Relaxed surfaces of CaN2Zn2 (P-3m1)

Miller indices refer to the conventional cell with roughly a = 3.5 Å, c = 6.0 Å. A slab's termination, or an adsorbate's site, needn't be the most stable one. Unless it was free, the lattice is the bulk crystal's, which may come from another functional.

A (01-11) slab (6 Ca, 12 N and 12 Zn atoms), relaxed in r2SCAN:
30
Lattice="3.4402 0 0 -1.7201 6.6787 0 0 0 29.9782" pbc="T T F"
Zn 1.72 3.86 7.806
N 0 4.881 8.084
Ca 0 0.082 8.173
N 1.72 1.884 8.531
Zn 0 2.737 9.234
Zn 0 5.217 10.125
N 1.72 6.171 10.76
Ca 1.72 1.301 11.01
N 0 3.173 11.22
Zn 1.72 4.157 11.787
Zn 1.72 6.502 12.844
N 1.72 0.81 13.457
Ca 0 2.664 13.65
N 1.72 4.51 13.847
Zn 0 5.479 14.478
Zn 1.72 1.166 15.5
N 0 2.135 16.131
Ca 1.72 3.981 16.328
N 0 5.835 16.521
Zn 0 0.143 17.135
Zn 0 2.488 18.191
N 1.72 3.472 18.758
Ca 0 5.344 18.968
N 0 0.474 19.218
Zn 1.72 1.428 19.853
Zn 1.72 3.908 20.744
N 0 4.761 21.447
Ca 1.72 6.563 21.805
N 1.72 1.764 21.894
Zn 0 2.785 22.172

A (0001) slab (3 Ca, 6 N and 6 Zn atoms), relaxed in r2SCAN:
15
Lattice="3.4402 0 0 -1.7201 2.9793 0 0 0 31.2994" pbc="T T F"
Zn 0 1.986 7.574
N 1.72 0.993 8.087
Ca 0 0 9.675
N 0 1.986 11.236
Zn 1.72 0.993 11.835
Zn 0 1.986 13.489
N 1.72 0.993 14.09
Ca 0 0 15.65
N 0 1.986 17.21
Zn 1.72 0.993 17.81
Zn 0 1.986 19.464
N 1.72 0.993 20.063
Ca 0 0 21.625
N 0 1.986 23.213
Zn 1.72 0.993 23.725

A (10-11) slab (6 Ca, 12 N and 12 Zn atoms), relaxed in r2SCAN:
30
Lattice="3.4402 0 0 1.7201 6.6787 0 0 0 30.514" pbc="T T F"
Zn 3.44 1.186 6.933
N 1.72 1.093 7.401
Zn 1.72 2.577 8.775
Ca 3.44 5.754 8.828
N 3.44 3.25 9.573
N 1.72 6.301 10.286
Zn 3.44 1.614 10.938
Ca 1.72 4.062 11.26
Zn 3.44 6.44 11.504
N 1.72 1.752 12.263
N 3.44 4.952 12.901
Ca 3.44 2.644 13.841
Zn 1.72 0.318 13.918
Zn 1.72 5.035 14.021
N 3.44 0.434 15.003
N 1.72 3.62 15.511
Zn 1.72 5.698 16.493
Zn 3.44 3.737 16.596
Ca 1.72 1.41 16.673
N 3.44 5.781 17.613
N 3.44 2.302 18.251
Zn 3.44 4.293 19.01
Ca 1.72 6.671 19.254
Zn 1.72 2.441 19.576
N 1.72 4.432 20.228
N 1.72 0.805 20.941
Zn 3.44 1.477 21.739
Ca 3.44 4.979 21.686
N 3.44 2.961 23.113
Zn 1.72 2.868 23.581

A (02-21) slab (16 Ca, 32 N and 32 Zn atoms), relaxed in r2SCAN:
80
Lattice="6.8803 0 0 -1.7201 12.3204 0 0 0 26.5834" pbc="T T F"
Ca -0.001 0.392 7.442
Zn 1.828 3.935 7.906
Zn 5.043 3.924 7.903
Zn 3.437 1.765 7.957
N 1.597 1.904 7.987
N 5.278 1.9 7.986
N 3.439 4.988 8.294
N -0.004 4.784 8.409
Ca 5.151 6.609 8.846
Ca 1.733 6.637 8.867
Zn -0.001 2.718 9.044
Zn -0.001 10.369 9.26
Zn 3.442 10.376 9.26
N 5.161 11.413 9.524
N -0.004 8.328 9.571
N 3.444 8.328 9.575
N 1.72 11.258 9.791
Ca 1.796 0.821 10.317
Ca 5.084 0.829 10.32
Zn 3.44 4.498 10.306
Zn 5.154 8.94 10.439
Zn -0.003 4.779 10.485
Zn 1.726 9.013 10.462
N -0.002 2.477 11.04
N 3.44 2.496 11.077
N 1.735 5.493 11.237
N 5.142 5.493 11.244
Zn 1.737 3.312 11.824
Zn 5.14 3.326 11.837
Ca 3.431 7.124 11.842
Zn 5.158 11.204 11.809
Ca 0.007 7.229 11.887
Zn 1.724 11.214 11.86
N 5.165 9.044 12.44
N 1.719 8.974 12.482
N -0.004 11.986 12.633
N 3.446 11.99 12.63
Zn 3.433 9.82 13.232
Zn 0.01 9.853 13.246
Ca -0.001 1.422 13.269
Ca 3.441 1.459 13.315
Zn 1.71 5.349 13.337
Zn 5.167 5.382 13.351
N 1.724 3.216 13.95
N 5.154 3.212 13.953
N 0.001 6.228 14.101
N 3.435 6.158 14.143
Zn -0.004 3.988 14.723
Ca 1.713 7.974 14.696
Ca 5.17 8.078 14.741
Zn 3.461 11.876 14.747
Zn 3.442 3.998 14.775
Zn -0.017 11.89 14.76
N -0.015 9.709 15.346
N 3.458 9.709 15.34
N 0 0.386 15.507
N 3.442 0.405 15.544
Zn -0.006 6.189 16.121
Zn 3.446 6.262 16.145
Zn 1.723 10.423 16.098
Ca 1.644 2.061 16.267
Ca 5.237 2.052 16.263
Zn 5.161 10.704 16.278
N 0 3.944 16.792
N 1.724 6.874 17.013
N 5.157 6.874 17.009
N 3.439 3.789 17.06
Zn 1.721 4.833 17.323
Zn 5.159 4.826 17.324
Zn 3.441 0.164 17.539
Ca -0.013 8.565 17.716
Ca 3.449 8.593 17.738
N 1.724 10.418 18.175
N 5.162 10.214 18.289
N 1.843 0.978 18.597
N 5.043 0.981 18.597
Zn 0.003 1.117 18.626
Zn -0.108 11.267 18.678
Zn 3.557 11.278 18.681
Ca 3.441 2.49 19.141

A (10-10) slab (10 Ca, 20 N and 20 Zn atoms), relaxed in r2SCAN:
50
Lattice="6.8803 0 0 3.4402 5.9774 0 0 0 29.9163" pbc="T T F"
Ca 3.44 5.61 7.551
N 5.042 4.266 8.42
N 8.718 4.266 8.418
Zn 6.88 4.413 8.394
Zn 1.646 2.294 8.817
Zn 5.234 2.293 8.819
N 6.881 1.297 9.281
N 3.439 1.616 9.54
Zn 3.439 3.762 9.67
Ca 5.227 5.887 10.47
Ca 8.534 5.883 10.476
Zn 6.882 2.284 11.309
N 3.438 4.443 11.534
N 6.882 4.4 11.538
Zn 3.439 2.107 11.584
N 1.692 1.562 12.431
N 5.189 1.56 12.426
Zn 5.179 3.815 12.498
Zn 8.58 3.806 12.516
Ca 6.883 0.044 13.419
Ca 6.876 5.94 13.5
Zn 5.162 2.17 14.436
Zn 1.719 2.145 14.462
N 5.159 4.408 14.487
N 8.601 4.417 14.498
N 3.439 1.56 15.419
N 6.882 1.569 15.429
Zn 3.442 3.832 15.455
Zn 6.878 3.807 15.481
Ca 5.165 0.037 16.416
Ca 5.158 5.934 16.497
Zn 3.461 2.171 17.401
Zn 6.861 2.162 17.418
N 3.468 4.415 17.486
N 6.852 4.418 17.491
Zn 8.601 3.87 18.332
N 1.722 1.534 18.383
N 5.159 1.577 18.378
Zn 5.159 3.693 18.607
Ca 3.507 0.095 19.44
Ca 6.813 0.091 19.446
Zn 1.721 2.215 20.247
N 8.601 4.361 20.376
N 5.16 4.68 20.635
Zn 3.515 3.683 21.1
Zn 6.807 3.685 21.097
Zn 5.16 1.565 21.522
N 3.322 1.711 21.498
N 6.999 1.711 21.496
Ca 1.72 0.368 22.365
